Relaxed crystal structures

ThRu3 (R-3m), relaxed in r2SCAN:
{"group": "R-3m", "cell": {"a": 5.223, "c": 27.168}, "sites": [["Th", "3a", 0, 0, 0], ["Th", "6c", 0, 0, 0.1383], ["Ru", "3b", 0, 0, 0.5], ["Ru", "6c", 0, 0, 0.336], ["Ru", "18h", 0.5016, 0.4984, 0.0804]]}

ThRu3 (P63/mmc), relaxed in r2SCAN:
{"group": "P6_3/mmc", "cell": {"a": 5.923, "c": 4.513}, "sites": [["Th", "2c", "1/3", "2/3", 0.25], ["Ru", "6h", 0.8426, 0.6852, 0.25]]}

ThRu3 (Cmcm), relaxed in r2SCAN:
{"group": "Cmcm", "cell": {"a": 3.89, "b": 37.606, "c": 3.91}, "sites": [["Th", "4c", 0, 0.2149, 0.25], ["Th", "4c", 0, 0.8657, 0.25], ["Ru", "4c", 0, 0.2997, 0.25], ["Ru", "4c", 0, 0.6334, 0.25], ["Ru", "4c", 0, 0.4288, 0.25], ["Ru", "4c", 0, 0.0717, 0.25], ["Ru", "4c", 0, 0.5275, 0.25], ["Ru", "4c", 0, 0.9725, 0.25]]}

ThRu3 (Cmcm), relaxed in PBEsol:
{"group": "Cmcm", "cell": {"a": 3.871, "b": 36.978, "c": 3.885}, "sites": [["Th", "4c", 0, 0.2154, 0.25], ["Th", "4c", 0, 0.8649, 0.25], ["Ru", "4c", 0, 0.2992, 0.25], ["Ru", "4c", 0, 0.6345, 0.25], ["Ru", "4c", 0, 0.4277, 0.25], ["Ru", "4c", 0, 0.0728, 0.25], ["Ru", "4c", 0, 0.5275, 0.25], ["Ru", "4c", 0, 0.9723, 0.25]]}

ThRu3 (Pmma), relaxed in r2SCAN:
{"group": "Pmma", "cell": {"a": 3.856, "b": 3.842, "c": 19.477}, "sites": [["Th", "2f", 0.25, 0.5, 0.9172], ["Th", "2e", 0.25, 0, 0.2252], ["Ru", "2e", 0.25, 0, 0.0569], ["Ru", "2f", 0.25, 0.5, 0.7482], ["Ru", "2e", 0.25, 0, 0.6392], ["Ru", "2f", 0.25, 0.5, 0.3611], ["Ru", "2e", 0.25, 0, 0.4466], ["Ru", "2f", 0.25, 0.5, 0.5526]]}

ThRu3 (Cmcm), relaxed in r2SCAN:
{"group": "Cmcm", "cell": {"a": 3.861, "b": 19.403, "c": 3.874}, "sites": [["Th", "4c", 0, 0.6779, 0.25], ["Ru", "4c", 0, 0.8483, 0.25], ["Ru", "4c", 0, 0.4581, 0.25], ["Ru", "4c", 0, 0.0423, 0.25]]}

HfRu3 (Cmcm), relaxed in r2SCAN:
{"group": "Cmcm", "cell": {"a": 3.867, "b": 17.218, "c": 3.801}, "sites": [["Hf", "4c", 0, 0.6879, 0.25], ["Ru", "4c", 0, 0.8386, 0.25], ["Ru", "4c", 0, 0.4504, 0.25], ["Ru", "4c", 0, 0.0511, 0.25]]}

ThRu3 (P4/mbm), relaxed in r2SCAN:
{"group": "P4/mbm", "cell": {"a": 9.407, "c": 4.842}, "sites": [["Th", "2a", 0, 0, 0], ["Th", "4g", 0.1256, 0.6256, 0], ["Ru", "2c", 0, 0.5, 0.5], ["Ru", "8j", 0.0527, 0.8016, 0.5], ["Ru", "8k", 0.3198, 0.8198, 0.2462]]}
